Relaxed structures from a DFT study of the aqueous cleavage of the Si-N bond of Si(NHSiH3)2F-NHSiH3 (a cluster model of silicon nitride) by H2SO4; 3 further explicit waters, its parts already together

They can include metastable forms and fragments. Learned potentials proposed many of the starting structures.

The reactants' complex (1 F, 20 H, 3 N, 7 O, 1 S and 4 Si atoms, singlet), relaxed in B3LYP-D4 in a continuum of water:
36
pbc="F F F"
F 1.823 -1.812 1.981
Si 1.218 -1.227 0.604
N 1.924 0.191 0.059
Si 3.352 0.45 -0.905
N 1.217 -2.497 -0.503
Si 1.021 -2.476 -2.237
N -0.461 -0.801 1.129
Si -1.407 -1.963 2.173
O -1.822 3.295 1.236
S -0.363 2.896 1.687
O 0.425 2.69 0.461
O -0.483 1.643 2.447
O 0.096 4.02 2.478
O -3.31 1.354 0.471
O -1.775 -0.136 -1.21
O -0.332 1.931 -2.105
H 1.437 1.065 0.311
H 3.901 -0.877 -1.266
H 3.009 1.208 -2.133
H 4.368 1.221 -0.146
H 1.24 -3.432 -0.088
H 2.067 -3.315 -2.869
H 1.151 -1.072 -2.683
H -0.309 -3.001 -2.637
H -1.006 -0.616 0.242
H -0.887 -1.806 3.543
H -2.818 -1.55 2.053
H -1.164 -3.312 1.629
H 0.494 1.687 -2.549
H -0.457 0.131 1.625
H -1.233 0.565 -1.666
H -3.539 0.786 1.224
H -2.842 0.763 -0.17
H -2.382 2.488 0.923
H -0.057 2.251 -1.217
H -2.096 -0.743 -1.893

The products' complex (1 F, 20 H, 3 N, 7 O, 1 S and 4 Si atoms, singlet), relaxed in B3LYP-D4 in a continuum of water:
36
pbc="F F F"
F -0.547 2.222 -0.718
Si 0.505 1.906 0.5
N 1.815 2.978 0.763
Si 3.439 2.827 0.166
N -0.688 2.992 1.664
Si -2.27 2.24 2.122
N -1.631 -2.127 -2.041
Si -2.655 -1.225 -0.83
O 1.147 -1.356 -0.084
S 1.588 -0.469 -1.186
O 2.952 -0.732 -1.609
O 0.627 -0.506 -2.297
O 1.578 0.966 -0.612
O -0.968 -4.67 -1.123
O 1.502 -4.078 -0.146
O 0.084 0.618 1.443
H -0.731 -1.614 -2.203
H 4.114 1.582 0.608
H 4.184 3.977 0.746
H 3.546 2.92 -1.31
H -0.177 3.22 2.527
H -2.789 1.483 0.97
H -2.038 1.391 3.304
H -3.188 3.352 2.456
H -2.088 -2.224 -2.957
H -1.928 -1.307 0.445
H -2.77 0.151 -1.343
H -3.953 -1.924 -0.789
H 1.433 -3.097 -0.088
H -0.846 3.9 1.209
H 1.66 3.796 1.349
H -0.079 -4.526 -0.707
H 0.41 -0.25 1.12
H 1.702 -4.373 0.755
H -1.549 -4.938 -0.394
H -1.39 -3.104 -1.711

An intermediate (1 F, 20 H, 3 N, 7 O, 1 S and 4 Si atoms, singlet), relaxed in B3LYP-D4 in a continuum of water:
36
pbc="F F F"
F 1.581 -1.321 -0.416
Si -0.019 -0.851 -0.17
N 0.142 0.302 -1.602
Si 0.205 -0.471 -3.254
N -0.639 -2.425 -0.351
Si -2.3 -2.947 -0.32
N 0.478 -0.169 1.471
Si 0.299 -1.332 2.865
O -2.205 1.797 -0.99
S -2.359 1.12 0.302
O -1.696 -0.287 0.134
O -3.735 0.869 0.68
O -1.58 1.8 1.358
O 3.102 0.88 1.394
O 2.152 2.108 -0.862
O 0.381 3.608 0.524
H 0.992 0.906 -1.458
H -1.109 -1.109 -3.452
H 1.31 -1.444 -3.253
H 0.434 0.635 -4.204
H 0.051 -3.154 -0.527
H -2.263 -4.408 -0.588
H -3.123 -2.303 -1.37
H -2.95 -2.734 0.995
H -0.1 0.67 1.677
H 1.159 -2.489 2.558
H 0.756 -0.6 4.062
H -1.128 -1.689 2.94
H -0.321 2.997 0.843
H -0.653 0.975 -1.606
H 1.477 0.164 1.449
H 3.771 0.205 1.204
H 2.639 2.645 -1.505
H 2.943 1.337 0.535
H 1.536 2.73 -0.389
H 0.77 3.984 1.328

An intermediate (1 F, 20 H, 3 N, 7 O, 1 S and 4 Si atoms, singlet), relaxed in B3LYP-D4 in a continuum of water:
36
pbc="F F F"
F -0.664 2.3 0.349
Si -0.27 0.664 0.435
N 0.825 1.053 2.008
Si -0.089 1.448 3.526
N 1.326 1.052 -0.669
Si 1.578 2.735 -1.287
N -1.23 0.36 -1.22
Si -2.777 -0.571 -1.112
O -0.856 -2.264 2.092
S 0.437 -2.161 1.406
O 0.764 -3.355 0.628
O 1.516 -1.758 2.311
O 0.299 -1.023 0.344
O 0.142 -3.356 -2.067
O 0.845 -0.85 -2.815
O -1.631 0.321 1.399
H 1.481 1.821 1.823
H -1.071 2.507 3.243
H 0.938 1.953 4.468
H -0.681 0.209 4.052
H 1.311 0.397 -1.475
H 1.755 3.628 -0.128
H 0.416 3.084 -2.123
H 2.811 2.698 -2.104
H -1.438 1.274 -1.643
H -2.547 -1.802 -0.341
H -3.131 -0.908 -2.51
H -3.811 0.302 -0.529
H 0.801 -0.751 -3.777
H 2.161 0.75 -0.152
H 1.423 0.231 2.206
H 0.359 -3.396 -1.107
H -1.644 -0.583 1.766
H 0.639 -1.8 -2.621
H 0.622 -4.097 -2.465
H -0.609 -0.111 -1.909

An intermediate (1 F, 20 H, 3 N, 7 O, 1 S and 4 Si atoms, singlet), relaxed in B3LYP-D4 in a continuum of water:
36
pbc="F F F"
F 1.096 0.646 1.692
Si 0.284 -0.486 0.728
N 1.229 0.129 -0.734
Si 2.771 -0.78 -1.089
N -1.259 0.465 1.041
Si -1.656 0.846 2.777
N 0.832 -1.815 1.636
Si 0.428 -3.498 1.446
O -0.898 -0.609 -2.499
S -1.57 -1.507 -1.536
O -0.576 -1.64 -0.333
O -2.789 -0.903 -0.995
O -1.75 -2.851 -2.047
O -0.972 2.847 -0.264
O -1.653 2.032 -2.793
O 1.833 2.917 -0.482
H 0.619 0.068 -1.574
H 3.356 -0.131 -2.278
H 2.388 -2.178 -1.348
H 3.625 -0.634 0.102
H -2.066 0.018 0.57
H -1.163 -0.268 3.608
H -1.003 2.125 3.105
H -3.128 0.954 2.831
H 1.429 -1.591 2.431
H 0.897 -4.064 0.16
H -1.025 -3.762 1.581
H 1.132 -4.204 2.548
H 2.366 3.21 0.274
H -1.157 1.408 0.54
H -0.004 2.993 -0.326
H -1.25 2.612 -1.184
H -2.602 2.077 -2.984
H -1.45 1.071 -2.727
H 1.469 1.141 -0.62
H 2.217 3.361 -1.254

An intermediate (1 F, 20 H, 3 N, 7 O, 1 S and 4 Si atoms, singlet), relaxed in B3LYP-D4 in a continuum of water:
36
pbc="F F F"
F 1.664 -0.306 1.749
Si 0.472 0.593 0.915
N 0.346 1.762 2.169
Si -0.649 3.177 2.253
N 1.411 0.6 -0.518
Si 2.984 -0.076 -0.747
N -0.687 -0.86 1.139
Si -1.503 -0.972 2.757
O -0.852 1.571 -2.328
S -1.742 1.308 -1.19
O -2.188 -0.116 -1.185
O -0.93 1.499 0.103
O -2.866 2.223 -1.117
O 0.393 -0.396 -3.853
O 0.553 -3.062 -0.352
O -0.812 -2.011 -2.302
H 1.004 1.644 2.937
H -0.275 3.861 3.521
H -2.102 2.883 2.316
H -0.419 4.137 1.144
H 1.015 1.074 -1.329
H 3.022 -1.551 -0.551
H 3.368 0.198 -2.157
H 4.018 0.513 0.141
H -0.167 -1.731 0.928
H -2.249 -2.247 2.753
H -2.412 0.183 2.852
H -0.456 -0.965 3.793
H 0.396 -4.013 -0.239
H -1.415 -0.815 0.402
H 0.04 0.396 -3.386
H 1.359 -0.328 -3.795
H 1.517 -2.965 -0.433
H -0.214 -1.477 -2.953
H -1.387 -1.299 -1.86
H -0.238 -2.431 -1.575

An intermediate (1 F, 20 H, 3 N, 7 O, 1 S and 4 Si atoms, singlet), relaxed in B3LYP-D4 in a continuum of water:
36
pbc="F F F"
F 1.153 -2.158 -0.195
Si -0.244 -1.184 -0.04
N 0.36 -0.211 -1.52
Si 0.034 -0.961 -3.14
N -1.302 -2.47 -0.463
Si -3.03 -2.473 -0.581
N 0.255 -0.625 1.501
Si 1.663 -1.093 2.387
O -1.077 2.125 -0.664
S -2.029 1.387 0.214
O -1.758 -0.109 -0.034
O -3.409 1.629 -0.163
O -1.756 1.667 1.63
O 1.296 2.852 0.131
O 2.901 0.97 -0.674
O 0.647 2.68 2.576
H 1.373 -0.027 -1.4
H -1.426 -0.941 -3.33
H 0.591 -2.324 -3.128
H 0.719 -0.108 -4.133
H -0.853 -3.375 -0.593
H -3.413 -3.877 -0.894
H -3.555 -1.614 -1.67
H -3.717 -2.095 0.68
H -0.357 0.041 1.97
H 2.932 -0.707 1.712
H 1.612 -0.387 3.692
H 1.734 -2.552 2.651
H -0.264 2.364 2.37
H -0.072 0.731 -1.496
H 0.383 2.595 -0.229
H 1.17 2.825 1.159
H 3.624 1.284 -1.24
H 1.951 2.126 -0.148
H 3.329 0.478 0.047
H 0.536 3.536 3.018

An intermediate (1 F, 20 H, 3 N, 7 O, 1 S and 4 Si atoms, singlet), relaxed in B3LYP-D4 in a continuum of water:
36
pbc="F F F"
F 1.71 0.683 -1.094
Si 0.304 0.393 -0.229
N 0.98 -1.39 0.169
Si 2.077 -1.589 1.585
N -0.449 2.025 -0.995
Si 0.237 3.602 -0.446
N 0.848 1.153 1.269
Si -0.069 1.433 2.704
O -2.748 -1.18 -0.887
S -2.73 -0.14 0.17
O -3.436 -0.546 1.368
O -3.14 1.163 -0.355
O -1.23 -0.009 0.583
O -1.228 -3.317 0.168
O 1.356 -2.044 -2.869
O -0.379 -0.41 -1.828
H 1.478 -1.724 -0.668
H 2.576 -2.983 1.507
H 1.307 -1.406 2.825
H 3.206 -0.65 1.454
H -0.359 1.957 -2.016
H -0.333 3.936 0.869
H -0.2 4.599 -1.452
H 1.707 3.515 -0.431
H 1.803 1.504 1.282
H -1.307 2.22 2.47
H 0.8 2.219 3.621
H -0.471 0.195 3.419
H 0.982 -2.865 -3.227
H -1.473 2.017 -0.834
H 0.187 -2.059 0.257
H 1.896 -1.675 -3.587
H -1.257 -0.861 -1.722
H 0.247 -1.032 -2.318
H -1.863 -2.723 -0.285
H -1.028 -4.01 -0.479

An intermediate (1 F, 20 H, 3 N, 7 O, 1 S and 4 Si atoms, singlet), relaxed in B3LYP-D4 in a continuum of water:
36
pbc="F F F"
F 0.14 -2.031 -0.768
Si 0.051 -0.457 -0.209
N -1.046 -0.806 1.131
Si -1.703 0.308 2.272
N 1.687 -0.78 0.84
Si 1.518 -1.854 2.285
N -1.365 -0.064 -1.486
Si -2.958 -0.877 -1.252
O 0.142 3.632 0.434
S 1.01 2.475 0.25
O 1.663 2.469 -1.075
O 1.968 2.266 1.332
O 0.044 1.254 0.261
O 3.264 -1.623 -1.677
O -2.092 2.781 -1.267
O 1.205 -0.017 -1.646
H -1.364 -1.768 1.223
H -0.671 0.993 3.09
H -2.565 -0.478 3.196
H -2.548 1.365 1.659
H 2.065 0.127 1.155
H 0.744 -3.051 1.915
H 2.901 -2.243 2.649
H 0.913 -1.084 3.384
H -1.013 -0.256 -2.431
H -3.702 -0.159 -0.203
H -2.745 -2.297 -0.924
H -3.67 -0.757 -2.546
H -1.416 3.206 -0.702
H 2.418 -1.166 0.225
H 4.1 -1.248 -1.998
H 3.149 -2.454 -2.166
H 1.52 0.933 -1.63
H -2.111 3.314 -2.075
H 2.003 -0.617 -1.775
H -1.536 0.963 -1.472

A reactant or product on its own (1 F, 9 H, 2 N, 4 O, 1 S and 3 Si atoms, singlet), relaxed in B3LYP-D4 in a continuum of water:
20
pbc="F F F"
O 0.265 -0.906 3.685
S 0.183 0.188 2.743
O -1.168 0.664 2.483
O 1.17 1.229 2.916
O 0.637 -0.501 1.301
Si -0.152 -1.151 0.05
F -0.708 -2.609 0.373
N 0.798 -1.078 -1.318
Si 2.334 -0.264 -1.584
N -1.689 -0.204 -0.158
Si -1.503 1.552 -0.745
H -2.334 -0.708 -0.79
H 0.487 -1.657 -2.105
H 2.36 0.953 -0.746
H 3.477 -1.138 -1.228
H 2.403 0.078 -3.022
H -2.171 -0.176 0.758
H -2.649 2.274 -0.17
H -1.54 1.455 -2.213
H -0.199 1.999 -0.231
